Relaxed structures: FeSi

In FeSi, a fraction x of the Si atoms was replaced by Ge. Every composition used one cell of 8 atoms with 4 of these sites, and the atoms and the lattice relaxed.

FeSi (Pm-3m), relaxed in r2SCAN (VASP):
{"group": "Pm-3m", "cell": {"a": 2.729}, "sites": [["Fe", "1a", 0, 0, 0], ["Si", "1b", 0.5, 0.5, 0.5]]}

FeSi (Pm-3m), relaxed in SCAN (VASP):
{"group": "Pm-3m", "cell": {"a": 2.718}, "sites": [["Fe", "1a", 0, 0, 0], ["Si", "1b", 0.5, 0.5, 0.5]]}

FeSi (Pm-3m), relaxed in rMS-RPBEl (VASP):
{"group": "Pm-3m", "cell": {"a": 2.74}, "sites": [["Fe", "1a", 0, 0, 0], ["Si", "1b", 0.5, 0.5, 0.5]]}

Fe4Si3Ge (Im-3m), relaxed in PBEsol (GPAW):
{"group": "Im-3m", "cell": {"a": 5.553}, "sites": [["Fe", "8c", 0.25, 0.25, 0.25], ["Ge", "2a", 0, 0, 0], ["Si", "6b", 0, 0, 0.5]]}

Fe4Si3Ge (Im-3m), relaxed in SCAN (VASP):
{"group": "Im-3m", "cell": {"a": 5.506}, "sites": [["Fe", "8c", 0.25, 0.25, 0.25], ["Ge", "2a", 0, 0, 0], ["Si", "6b", 0, 0, 0.5]]}

Fe4Si3Ge (Im-3m), relaxed in rMS-RPBEl (VASP):
{"group": "Im-3m", "cell": {"a": 5.546}, "sites": [["Fe", "8c", 0.25, 0.25, 0.25], ["Ge", "2a", 0, 0, 0], ["Si", "6b", 0, 0, 0.5]]}

Fe2SiGe (P4/mmm), relaxed in r2SCAN (VASP):
{"group": "P4/mmm", "cell": {"a": 3.953, "c": 2.795}, "sites": [["Fe", "2f", 0, 0.5, 0], ["Ge", "1d", 0.5, 0.5, 0.5], ["Si", "1b", 0, 0, 0.5]]}

Fe2SiGe (P4/mmm), relaxed in PBEsol (GPAW):
{"group": "P4/mmm", "cell": {"a": 3.97, "c": 2.807}, "sites": [["Fe", "2f", 0, 0.5, 0], ["Ge", "1d", 0.5, 0.5, 0.5], ["Si", "1b", 0, 0, 0.5]]}

Fe2SiGe (P4/mmm), relaxed in SCAN (VASP):
{"group": "P4/mmm", "cell": {"a": 3.939, "c": 2.789}, "sites": [["Fe", "2f", 0, 0.5, 0], ["Ge", "1d", 0.5, 0.5, 0.5], ["Si", "1b", 0, 0, 0.5]]}

Fe2SiGe (P4/mmm), relaxed in rMS-RPBEl (VASP):
{"group": "P4/mmm", "cell": {"a": 3.968, "c": 2.806}, "sites": [["Fe", "2f", 0, 0.5, 0], ["Ge", "1d", 0.5, 0.5, 0.5], ["Si", "1b", 0, 0, 0.5]]}

Fe4SiGe3 (Im-3m), relaxed in PBEsol (GPAW):
{"group": "Im-3m", "cell": {"a": 5.672}, "sites": [["Fe", "8c", 0.25, 0.25, 0.25], ["Ge", "6b", 0, 0, 0.5], ["Si", "2a", 0, 0, 0]]}

Fe4SiGe3 (Im-3m), relaxed in SCAN (VASP):
{"group": "Im-3m", "cell": {"a": 5.635}, "sites": [["Fe", "8c", 0.25, 0.25, 0.25], ["Ge", "6b", 0, 0, 0.5], ["Si", "2a", 0, 0, 0]]}

Fe4SiGe3 (Im-3m), relaxed in rMS-RPBEl (VASP):
{"group": "Im-3m", "cell": {"a": 5.672}, "sites": [["Fe", "8c", 0.25, 0.25, 0.25], ["Ge", "6b", 0, 0, 0.5], ["Si", "2a", 0, 0, 0]]}

FeGe (Pm-3m), relaxed in r2SCAN (VASP):
{"group": "Pm-3m", "cell": {"a": 2.858}, "sites": [["Fe", "1a", 0, 0, 0], ["Ge", "1b", 0.5, 0.5, 0.5]]}

FeGe (Pm-3m), relaxed in PBEsol (GPAW):
{"group": "Pm-3m", "cell": {"a": 2.864}, "sites": [["Fe", "1a", 0, 0, 0], ["Ge", "1b", 0.5, 0.5, 0.5]]}

FeGe (Pm-3m), relaxed in SCAN (VASP):
{"group": "Pm-3m", "cell": {"a": 2.848}, "sites": [["Fe", "1a", 0, 0, 0], ["Ge", "1b", 0.5, 0.5, 0.5]]}

FeGe (Pm-3m), relaxed in rMS-RPBEl (VASP):
{"group": "Pm-3m", "cell": {"a": 2.863}, "sites": [["Fe", "1a", 0, 0, 0], ["Ge", "1b", 0.5, 0.5, 0.5]]}
